Relaxed structures: β-Al0.5In0.25Ga1.25O3/β-Al0.75Ga1.25O3 on β-Al0.75Ga1.25O3(−201)

Each layer is strained to the substrate's lattice, and an alloy is one ordered cell. In a superlattice, the layers' middles were held while the interfaces relaxed.

A superlattice of the two layers (Al15Ga30In3O72), relaxed in r2SCAN:
120
Lattice="14.5304 0 0 0 2.991 0 5.9125 0 28.2132" pbc="T T T"
In 4.995 0 0.025
Al 9.647 0 0.027
Al 12.216 1.496 0.024
Ga 2.192 1.496 0.071
O 12.814 0 1.033
O 10.564 1.496 0.982
O 3.12 0 1.125
O 8.244 0 1.259
O 0.733 1.496 1.3
O 5.672 1.496 1.289
Ga 14.43 0 1.921
Ga 7.371 1.496 1.883
Ga 10.845 1.496 2.814
Ga 3.389 0 2.976
O 9.999 0 3.431
O 2.514 1.496 3.554
O 7.278 1.496 3.729
O 12.452 1.496 3.669
O 14.765 0 3.756
O 4.977 0 3.871
Al 1.137 1.496 4.739
In 8.396 0 4.795
Ga 13.043 0 4.755
Al 5.598 1.496 4.823
O 14.015 1.496 5.726
O 1.734 0 5.765
O 6.491 0 5.85
O 11.587 0 6.022
O 4.21 1.496 6.04
O 9.048 1.496 6.065
Ga 3.359 0 6.644
Ga 10.744 1.496 6.67
Ga 14.251 1.496 7.562
Ga 6.786 0 7.705
O 13.388 0 8.172
O 5.929 1.496 8.323
O 3.642 0 8.509
O 10.679 1.496 8.513
O 15.84 1.496 8.451
O 8.373 0 8.633
Ga 16.456 0 9.51
Al 4.551 1.496 9.541
In 11.824 0 9.588
Al 8.997 1.496 9.584
O 5.163 0 10.521
O 9.915 0 10.626
O 2.882 1.496 10.557
O 14.991 0 10.78
O 7.635 1.496 10.825
O 12.489 1.496 10.859
Ga 6.77 0 11.409
Ga 14.19 1.496 11.48
Ga 2.953 1.496 12.435
Ga 10.216 0 12.482
O 16.586 0 13.047
O 9.352 1.496 13.101
O 4.614 1.496 13.218
O 7.012 0 13.28
O 11.856 0 13.35
O 14.244 1.496 13.337
Ga 5.282 0 14.263
Al 15.182 0 14.317
Al 7.936 1.496 14.287
Al 12.523 1.496 14.276
O 8.584 0 15.264
O 13.495 0 15.276
O 6.278 1.496 15.288
O 15.842 1.496 15.26
O 3.815 0 15.505
O 11.133 1.496 15.527
Ga 10.222 0 16.087
Ga 17.472 1.496 16.099
Ga 13.592 0 17.141
Ga 6.4 1.496 17.156
O 5.506 0 17.744
O 12.734 1.496 17.776
O 15.274 0 17.898
O 10.363 0 17.972
O 8.044 1.496 17.978
O 17.692 1.496 17.959
Al 8.695 0 18.933
Ga 15.943 1.496 18.927
Al 4.095 0 18.963
Al 11.299 1.496 18.974
O 11.946 0 19.935
O 4.746 1.496 19.916
O 9.638 1.496 19.939
O 16.952 0 19.951
O 7.281 0 20.139
O 14.472 1.496 20.184
Ga 6.39 1.496 20.725
Ga 13.58 0 20.76
Ga 17.011 0 21.813
Ga 9.803 1.496 21.806
O 8.917 0 22.39
O 16.127 1.496 22.405
O 18.687 0 22.546
O 13.763 0 22.62
O 6.575 1.496 22.587
O 11.456 1.496 22.607
Al 7.479 0 23.574
Al 12.098 0 23.581
Al 14.698 1.496 23.574
Ga 19.355 1.496 23.57
O 8.12 1.496 24.527
O 13.05 1.496 24.523
O 5.81 0 24.578
O 15.33 0 24.585
O 10.689 0 24.781
O 17.859 1.496 24.803
Ga 9.76 1.496 25.308
Ga 16.981 0 25.402
Ga 13.385 1.496 26.346
Ga 5.857 0 26.44
O 12.532 0 26.932
O 19.512 1.496 27.029
O 7.482 0 27.241
O 9.801 1.496 27.156
O 17.208 0 27.257
O 14.959 1.496 27.258
